Relaxed structures: P-6m2 TaN(10-10) on Fm-3m TiC(100)

9 cells of TaN(10-10) on 8 of TiC(100), with [1-210] along [001]; the film is strained by +0.1% and −1.6% in the plane and +0.5% along its normal. The learned potential PET-MAD placed the film on the substrate, for up to three pairs of terminations. DFT then relaxed up to 6 Å on each side of the interface, with the rest of the substrate held and the rest of the film rigid, and the same atoms of each slab alone.

The interface (48 C, 45 N, 45 Ta and 48 Ti atoms), relaxed in r2SCAN+rVV10:
186
Lattice="6.1178 6.1178 0 -6.1178 6.1178 0 0 0 38.4" pbc="T T F"
C -0.001 0 7.195
C -3.06 3.059 7.195
C -0.001 3.059 7.195
C 3.058 3.059 7.195
C -3.06 6.118 7.195
C -0.001 6.118 7.195
C 3.058 6.118 7.195
C -0.001 9.177 7.195
Ti -1.531 1.53 7.296
Ti 1.528 1.53 7.296
Ti -4.59 4.589 7.296
Ti -1.531 4.589 7.296
Ti 1.528 4.589 7.296
Ti 4.587 4.589 7.296
Ti -1.531 7.648 7.296
Ti 1.528 7.648 7.296
Ti -0.001 0.002 9.385
C 1.528 1.529 9.368
Ti -3.06 3.061 9.385
Ti -0.001 3.061 9.385
Ti 3.058 3.061 9.385
C -1.531 4.588 9.368
C 1.528 4.588 9.368
C 4.587 4.588 9.368
Ti -3.06 6.12 9.385
Ti -0.001 6.12 9.385
Ti 3.058 6.12 9.385
C -1.531 7.647 9.368
C 1.528 7.647 9.368
C 4.587 7.647 9.368
Ti -0.001 9.178 9.385
C 1.528 10.706 9.368
C 0 -0.001 11.521
Ti -1.53 1.532 11.529
Ti 1.528 1.532 11.529
C -3.059 3.058 11.521
C 0 3.058 11.521
C 3.059 3.058 11.521
Ti -4.589 4.591 11.529
Ti -1.53 4.591 11.529
Ti 1.528 4.591 11.529
Ti 4.587 4.591 11.529
C -3.059 6.117 11.521
C 0 6.117 11.521
C 3.058 6.117 11.521
Ti -1.53 7.65 11.529
Ti 1.528 7.649 11.529
C 0 9.176 11.521
C -1.529 1.53 13.708
C 1.525 1.53 13.683
Ti -3.064 3.065 13.677
Ti 0.005 3.064 13.676
Ti 3.058 3.061 13.688
C -4.588 4.589 13.704
C -1.53 4.585 13.683
C 1.529 4.589 13.704
C 4.589 4.593 13.683
Ti -6.112 6.113 13.677
Ti -3.061 6.117 13.685
Ti 0.001 6.117 13.688
Ti 3.054 6.113 13.676
C -1.529 7.648 13.691
C 1.533 7.648 13.683
Ti 0.002 9.179 13.685
Ti -1.529 1.53 15.731
C 3.051 3.068 15.846
Ti -4.587 4.587 15.821
Ti 1.53 4.59 15.823
C -3.068 6.108 15.847
C 0.01 6.109 15.847
Ti -1.528 7.647 15.802
C 0.011 9.187 15.847
C -0.021 0.022 15.883
Ti 1.482 1.53 15.851
C -3.036 3.036 15.883
C -0.022 3.037 15.881
Ti -1.528 4.54 15.851
Ti 4.588 4.637 15.851
C 3.082 6.141 15.881
Ti 1.579 7.647 15.852
Ti -3.03 6.147 17.884
Ti -0.031 6.15 17.893
Ti -3.026 9.144 17.889
Ti -0.028 9.149 17.886
C 1.52 1.531 17.97
C -4.587 4.588 18.016
C -1.528 4.578 17.971
C 1.53 4.589 18.013
C 4.588 4.6 17.971
C -1.527 7.647 17.951
C 1.542 7.647 17.972
Ti -3.129 3.132 18.116
Ti 0.075 3.129 18.109
Ti -6.042 6.045 18.108
Ti 2.99 6.043 18.112
C -1.521 1.529 18.912
N -1.51 1.52 20.348
N 0.491 3.519 20.348
N 2.61 5.638 20.347
N -3.511 3.522 20.352
N -5.625 5.637 20.354
N -1.505 5.628 20.456
N -3.517 7.636 20.451
N 0.501 7.636 20.458
N -1.505 9.646 20.453
Ta 0.557 1.521 21.046
Ta -1.506 3.584 21.047
Ta 4.609 5.572 21.047
Ta 2.545 7.636 21.048
Ta 2.578 3.552 21.061
Ta -3.543 5.601 21.055
Ta 0.526 5.604 21.061
Ta -1.506 7.637 21.068
Ta 0.529 9.673 21.055
N -0.491 2.535 22.761
N -2.527 4.574 22.781
N 1.552 4.578 22.77
N -4.569 6.617 22.78
N -0.485 6.615 22.801
N 3.595 6.621 22.762
N -2.528 8.658 22.799
N 1.556 8.657 22.782
N -0.486 10.7 22.781
Ta -0.488 0.5 23.622
Ta -2.526 2.538 23.623
Ta 1.551 2.538 23.627
Ta -4.566 4.578 23.627
Ta -0.487 4.577 23.628
Ta 3.592 4.579 23.628
Ta -2.528 6.615 23.635
Ta 1.554 6.617 23.628
Ta -0.485 8.659 23.635
N -1.506 1.52 25.331
N -3.545 3.559 25.331
N 0.534 3.559 25.331
N -5.584 5.598 25.331
N -1.506 5.598 25.331
N 2.573 5.598 25.331
N -3.545 7.637 25.331
N 0.534 7.637 25.331
N -1.506 9.677 25.331
Ta 0.531 1.518 26.184
Ta -1.508 3.557 26.184
Ta 2.571 3.557 26.184
Ta -3.547 5.596 26.184
Ta 0.531 5.596 26.184
Ta 4.61 5.596 26.184
Ta -1.508 7.636 26.184
Ta 2.571 7.636 26.184
Ta 0.531 9.675 26.184
N -0.488 2.537 27.871
N -2.527 4.577 27.871
N 1.552 4.577 27.871
N -4.566 6.616 27.871
N -0.488 6.616 27.871
N 3.591 6.616 27.871
N -2.527 8.655 27.871
N 1.552 8.655 27.871
N -0.488 10.694 27.871
Ta -0.485 0.497 28.725
Ta -2.525 2.537 28.725
Ta 1.554 2.537 28.725
Ta -4.564 4.576 28.725
Ta -0.485 4.576 28.725
Ta 3.593 4.576 28.725
Ta -2.525 6.615 28.725
Ta 1.554 6.615 28.725
Ta -0.486 8.654 28.725
N -1.503 1.52 30.41
N -3.542 3.559 30.41
N 0.537 3.559 30.41
N -5.581 5.599 30.41
N -1.503 5.599 30.41
N 2.576 5.599 30.41
N -3.542 7.638 30.41
N 0.537 7.638 30.41
N -1.503 9.677 30.41
Ta 0.537 1.521 31.264
Ta -1.502 3.561 31.264
Ta 2.576 3.561 31.264
Ta -3.541 5.6 31.264
Ta 0.537 5.6 31.264
Ta 4.616 5.6 31.264
Ta -1.502 7.639 31.264
Ta 2.576 7.639 31.264
Ta 0.537 9.678 31.264

The strained slab of P-6m2 TaN(10-10) alone (45 N and 45 Ta atoms), relaxed in r2SCAN+rVV10:
90
Lattice="6.1178 6.1178 0 -6.1178 6.1178 0 0 0 24" pbc="T T F"
N -1.483 1.511 6.576
N -3.522 3.551 6.576
N 0.556 3.55 6.576
N -5.561 5.59 6.576
N -1.483 5.59 6.576
N 2.596 5.59 6.576
N -3.522 7.629 6.576
N 0.556 7.629 6.576
N -1.483 9.668 6.576
Ta 0.556 1.511 7.185
Ta -1.483 3.551 7.185
Ta 2.595 3.551 7.185
Ta -3.522 5.59 7.185
Ta 0.556 5.59 7.185
Ta 4.635 5.59 7.185
Ta -1.483 7.629 7.185
Ta 2.595 7.629 7.185
Ta 0.556 9.668 7.185
N -0.464 2.531 8.947
N -2.503 4.57 8.947
N 1.575 4.57 8.947
N -4.542 6.609 8.947
N -0.464 6.609 8.947
N 3.615 6.609 8.947
N -2.503 8.649 8.947
N 1.575 8.649 8.947
N -0.464 10.688 8.947
Ta -0.464 0.492 9.791
Ta -2.503 2.531 9.791
Ta 1.576 2.531 9.792
Ta -4.542 4.57 9.791
Ta -0.464 4.57 9.792
Ta 3.615 4.57 9.792
Ta -2.503 6.61 9.791
Ta 1.576 6.61 9.791
Ta -0.464 8.649 9.792
N -1.483 1.512 11.497
N -3.522 3.551 11.497
N 0.557 3.551 11.497
N -5.561 5.591 11.497
N -1.483 5.591 11.497
N 2.596 5.59 11.497
N -3.522 7.63 11.497
N 0.557 7.63 11.497
N -1.483 9.669 11.497
Ta 0.554 1.51 12.349
Ta -1.485 3.549 12.349
Ta 2.594 3.549 12.349
Ta -3.524 5.589 12.349
Ta 0.554 5.589 12.349
Ta 4.633 5.589 12.349
Ta -1.485 7.628 12.349
Ta 2.593 7.628 12.349
Ta 0.554 9.667 12.349
N -0.465 2.53 14.037
N -2.504 4.569 14.037
N 1.575 4.569 14.037
N -4.543 6.608 14.037
N -0.465 6.608 14.037
N 3.614 6.608 14.037
N -2.504 8.647 14.037
N 1.575 8.647 14.037
N -0.465 10.687 14.037
Ta -0.463 0.49 14.891
Ta -2.502 2.529 14.891
Ta 1.577 2.529 14.891
Ta -4.541 4.568 14.891
Ta -0.462 4.568 14.891
Ta 3.616 4.568 14.891
Ta -2.502 6.608 14.891
Ta 1.577 6.608 14.891
Ta -0.462 8.647 14.891
N -1.48 1.512 16.576
N -3.519 3.552 16.576
N 0.56 3.552 16.576
N -5.558 5.591 16.576
N -1.48 5.591 16.576
N 2.599 5.591 16.576
N -3.519 7.63 16.576
N 0.56 7.63 16.576
N -1.48 9.67 16.576
Ta 0.56 1.514 17.43
Ta -1.479 3.553 17.43
Ta 2.6 3.553 17.43
Ta -3.518 5.592 17.43
Ta 0.56 5.592 17.43
Ta 4.639 5.592 17.43
Ta -1.479 7.631 17.43
Ta 2.599 7.631 17.43
Ta 0.56 9.671 17.43
